Relaxed surfaces of YFeC (P42/mmc)

Miller indices refer to the conventional cell with roughly a = 3.7 Å, c = 6.8 Å. A slab's termination, or an adsorbate's site, needn't be the most stable one. Unless it was free, the lattice is the bulk crystal's, which may come from another functional.

A (102) slab (20 C, 20 Fe and 20 Y atoms), relaxed in r2SCAN with the first 24 atoms held:
60
Lattice="7.4289 0 0 0 10.1699 0 0 0 26.7153" pbc="T T F"
C 1.857 4.743 11.455
C 5.572 4.743 11.455
Y 0 0.844 12.723
Y 3.714 0.844 12.723
Fe 1.857 3.387 12.723
Fe 5.572 3.387 12.723
Y 0 5.929 12.723
Y 3.714 5.929 12.723
C 0 8.472 12.723
Fe 1.857 8.472 12.723
C 3.714 8.472 12.723
Fe 5.572 8.472 12.723
C 1.857 2.03 13.992
C 5.572 2.03 13.992
Fe 1.857 0.673 15.26
Fe 5.572 0.673 15.26
Y 0 3.216 15.26
Y 3.714 3.216 15.26
C 0 5.758 15.26
Fe 1.857 5.758 15.26
C 3.714 5.758 15.26
Fe 5.572 5.758 15.26
Y 0 8.301 15.26
Y 3.714 8.301 15.26
Fe 1.852 8.769 7.62
Fe 5.577 8.769 7.62
Y 0 1.206 7.764
Y 3.714 1.205 7.764
Fe 1.857 3.635 7.819
Fe 5.572 3.635 7.819
C 0 3.66 7.773
C 3.715 3.66 7.773
Y 0 6.128 7.771
Y 3.715 6.129 7.769
C 1.858 7.374 8.811
C 5.571 7.374 8.811
Fe 1.857 0.96 10.129
Fe 5.572 0.96 10.129
C 0 0.962 10.182
C 3.714 0.962 10.182
Fe 1.858 6.059 10.157
Fe 5.571 6.059 10.157
Y 0 8.615 10.189
Y 3.714 8.615 10.189
Y 0 3.515 10.285
Y 3.714 3.515 10.284
C 1.854 9.668 16.667
C 5.575 9.668 16.667
C 1.872 6.832 16.752
C 5.557 6.832 16.752
Fe 1.86 3.098 17.732
Fe 5.569 3.098 17.732
Y 0 5.54 17.72
Y 3.715 5.581 17.721
Y 3.715 0.634 17.755
Y 0 0.678 17.755
C 0 3.097 17.756
C 3.714 3.088 17.758
Fe 1.598 8.248 17.758
Fe 5.832 8.248 17.757

A (100) slab (12 C, 12 Fe and 12 Y atoms, net moment 1.6 μB), relaxed in r2SCAN:
36
Lattice="6.9454 0 0 0 7.4289 0 0 0 26.4433" pbc="T T F"
Y 1.86 0.683 7.991
Y 5.054 6.582 7.96
C 6.926 7.318 9.109
Fe 3.91 1.807 9.476
C 3.461 3.601 9.543
Fe 3.023 5.4 9.458
C 3.458 7.326 9.518
Fe 6.505 1.602 9.581
Fe 0.409 5.609 9.573
C 6.873 1.809 11.358
Y 1.739 3.533 11.377
Y 5.194 3.682 11.374
C 0.068 5.399 11.357
Y 5.215 7.254 11.403
Y 1.722 7.381 11.412
Fe 3.47 1.748 13.212
Fe 6.943 1.729 13.212
C 3.47 3.604 13.212
Fe 3.47 5.461 13.211
Fe 6.942 5.479 13.211
C 3.47 7.318 13.212
Y 5.2 3.533 15.047
Y 1.745 3.682 15.049
Y 1.726 7.254 15.02
Y 5.218 7.381 15.011
C 0.066 1.809 15.066
C 6.873 5.399 15.065
Fe 0.434 1.602 16.843
Fe 6.531 5.608 16.849
Fe 3.03 1.807 16.949
C 3.478 3.601 16.881
C 3.482 7.326 16.906
Fe 3.919 5.4 16.966
C 0.013 7.317 17.313
Y 5.08 0.679 18.433
Y 1.885 6.577 18.462
